Relaxed surfaces of WOs3 (P63/mmc)

Miller indices refer to the conventional cell with roughly a = 5.5 Å, c = 4.4 Å. A slab's termination, or an adsorbate's site, needn't be the most stable one. Unless it was free, the lattice is the bulk crystal's, which may come from another functional.

A (0001) slab (18 Os and 6 W atoms), relaxed in r2SCAN:
24
Lattice="5.5178 0 0 -2.7589 4.7786 0 0 0 25.7" pbc="T T F"
Os 0 1.59 7.431
Os -1.382 3.983 7.431
Os 1.382 3.983 7.431
W 2.759 1.593 7.47
Os 1.389 0.802 9.518
Os 4.128 0.802 9.518
W 0 3.186 9.54
Os 2.759 3.174 9.518
Os 0 1.586 11.75
Os -1.386 3.986 11.75
Os 1.386 3.986 11.75
W 2.759 1.593 11.836
W 0 3.186 13.864
Os 1.373 0.793 13.95
Os 4.144 0.793 13.95
Os 2.759 3.193 13.95
Os 0 1.604 16.182
W 2.759 1.593 16.16
Os -1.369 3.976 16.182
Os 1.369 3.976 16.182
W 0 3.186 18.23
Os 1.377 0.795 18.269
Os 4.141 0.795 18.269
Os 2.759 3.188 18.269

A (10-10) slab (18 Os and 6 W atoms), relaxed in r2SCAN:
24
Lattice="4.384 0 0 0 5.5178 0 0 0 27.4867" pbc="T T F"
Os 3.288 1.358 7.483
Os 3.288 4.16 7.483
Os 1.096 0 8.148
W 1.096 2.759 8.234
W 3.288 0 9.762
Os 3.288 2.759 9.755
Os 1.096 1.384 10.54
Os 1.096 4.134 10.54
Os 3.288 1.384 12.158
Os 3.288 4.134 12.158
Os 1.096 2.759 12.933
W 1.096 0 12.969
W 3.288 2.759 14.518
Os 3.288 0 14.554
Os 1.096 1.375 15.329
Os 1.096 4.143 15.329
Os 3.288 1.375 16.947
Os 3.288 4.143 16.947
Os 1.096 0 17.732
W 1.096 2.759 17.724
W 3.288 0 19.253
Os 3.288 2.759 19.339
Os 1.096 1.401 20.004
Os 1.096 4.117 20.004

A (10-13) slab (48 Os and 16 W atoms), relaxed in r2SCAN:
64
Lattice="5.5178 0 0 2.7589 14.9911 0 0 0 25.689" pbc="T T F"
Os 2.759 13.693 7.534
W 5.518 13.717 7.572
Os 1.387 4.78 7.994
Os 4.131 4.78 7.994
Os 4.137 11.496 8.148
Os 6.898 11.496 8.148
Os 5.518 2.568 8.613
W 2.759 2.515 8.691
W 2.759 9.236 8.894
Os 5.518 9.224 8.863
Os 1.375 0.243 9.148
Os 4.143 0.243 9.148
Os 1.348 6.957 9.416
Os 4.17 6.957 9.416
Os 5.518 12.902 9.913
W 2.759 12.888 9.961
W 5.518 4.634 10.198
Os 2.759 4.653 10.166
Os 4.134 10.614 10.608
Os 6.902 10.614 10.608
Os 1.373 2.366 10.859
Os 4.145 2.366 10.859
Os 2.759 8.304 11.301
W 5.518 8.332 11.369
Os 5.518 0.082 11.531
W 2.759 0.078 11.597
Os 1.381 6.07 11.989
Os 4.136 6.07 11.989
Os 4.143 12.789 12.281
Os 6.892 12.789 12.281
W 2.759 3.775 12.721
Os 5.518 3.77 12.746
Os 5.518 10.497 12.943
W 2.759 10.492 12.968
Os 1.375 1.479 13.408
Os 4.143 1.479 13.408
Os 4.136 8.198 13.7
Os 6.899 8.198 13.7
W 2.759 14.19 14.092
Os 5.518 14.185 14.158
W 5.518 5.936 14.32
Os 2.759 5.963 14.388
Os 4.145 11.902 14.83
Os 6.891 11.902 14.83
Os 1.384 3.654 15.081
Os 4.134 3.654 15.081
Os 2.759 9.614 15.523
W 5.518 9.634 15.491
W 2.759 1.379 15.728
Os 5.518 1.366 15.776
Os 1.348 7.311 16.273
Os 4.17 7.311 16.273
Os 4.143 14.025 16.541
Os 6.893 14.025 16.541
W 2.759 5.032 16.795
Os 5.518 5.044 16.826
W 2.759 11.753 16.998
Os 5.518 11.7 17.076
Os 1.38 2.771 17.541
Os 4.137 2.771 17.541
Os 4.131 9.487 17.695
Os 6.905 9.487 17.695
W 5.518 0.551 18.117
Os 2.759 0.575 18.155

A (20-21) slab (30 Os and 10 W atoms), relaxed in r2SCAN:
40
Lattice="5.5178 0 0 2.7589 9.9856 0 0 0 23.4882" pbc="T T F"
W 2.758 4.087 7.512
Os 5.517 4.14 7.451
Os 4.035 9.045 7.455
Os 7.001 9.046 7.454
Os 2.759 1.234 7.746
W 5.518 1.55 7.767
Os 4.156 6.374 7.777
Os 6.879 6.374 7.777
Os 1.397 2.888 9.457
Os 4.121 2.888 9.457
W 2.758 7.896 9.541
Os 5.517 7.907 9.466
Os 1.352 0.205 9.768
Os 4.166 0.205 9.768
Os 2.759 5.204 9.79
W 5.518 5.201 9.804
Os 2.759 1.766 11.554
W 5.518 1.769 11.59
Os 4.135 6.762 11.57
Os 6.9 6.762 11.57
Os 1.383 4.063 11.918
Os 4.136 4.063 11.918
Os 2.759 9.059 11.935
W 5.518 9.055 11.898
Os 1.407 0.634 13.721
Os 4.111 0.633 13.72
Os 2.759 5.62 13.699
W 5.518 5.624 13.685
W 2.759 2.929 13.947
Os 5.518 2.917 14.022
Os 4.121 7.936 14.031
Os 6.915 7.936 14.032
Os 1.362 4.451 15.712
Os 4.156 4.45 15.711
W 5.517 9.274 15.721
Os 2.759 9.591 15.742
Os 1.483 1.779 16.034
Os 4.034 1.778 16.034
W 2.76 6.737 15.976
Os 5.518 6.684 16.037
